Crystal record: Sr2Br3I (P-6m2)

The formula and the starting structure were drawn at random, so another structure may well be more stable.

How was it computed?
Structure relaxed by LDA in the program VASP. Also run on that structure: G0W0@LDA (ABINIT) and GLLB-SC (GPAW). Relaxed separately: the machine-learned potential PET-OMAD-S+D3(BJ).

Computing times, on virtual CPUs of a shared server
Method | k-points | One run
LDA (VASP) | 6×6×2 | not given
GLLB-SC (GPAW) | 6×6×2 | 94 s on 2 CPUs
HSE06@PBE (GPAW) | 4×4×1 | 51 s on 2 CPUs
G0W0@LDA (ABINIT) | 3×3×1 | not given
PET-OMAD-S+D3(BJ) | n/a | under 1 s on 1 CPU
One run is the wall time to compute the 6-atom cell from scratch, at fixed geometry with those k-points, plus any analysis of its bands, orbitals and charges, which differs between methods.

The G0W0@LDA gap is rough, as its k-mesh is coarse. Spin-orbit coupling is left out of the properties listed below, though the crystal holds I. The formation energy's elemental references include the Br2 molecule and the I2 molecule.

Where are the atoms?
The crystal is hexagonal (P-6m2). Its primitive cell in extended XYZ format, in Å:
6
Lattice="2.5698 0 4.451 -5.1396 0 0 0 -11.9082 0" pbc="T T T"
Br -2.57 -2.837 1.484
Br 0 0 2.967
Br -2.57 -9.071 1.484
Sr 0 -9.043 2.967
Sr 0 -2.865 2.967
I 0 -5.954 2.967

Sr has 4 Br at 2.86 to 2.97 and 1 I at 3.09 Å.

What is known of its stability?
At 0 K, LDA finds a vibration that is very soft or unstable.

What does the calculation predict?
Property | Method and value
Band gap (eV) | LDA gives 2.92, G0W0@LDA gives 5.29, GLLB-SC gives 6.92
Formation energy (eV/atom) | LDA gives −2.093, PET-OMAD-S+D3(BJ) gives −2.072
Volume per atom (Å³) | LDA gives 45.40, PET-OMAD-S+D3(BJ) gives 45.73
Harmonic-mean electron mass (m_e) | LDA gives 0.403, GLLB-SC gives 0.446
Harmonic-mean hole mass (m_e) | LDA gives 2.56, GLLB-SC gives 3.22
Long-wavelength refractive index | LDA gives 1.69

In LDA the gap is direct; the valence edge is mainly I p; the conduction edge is mainly Sr s and Br s.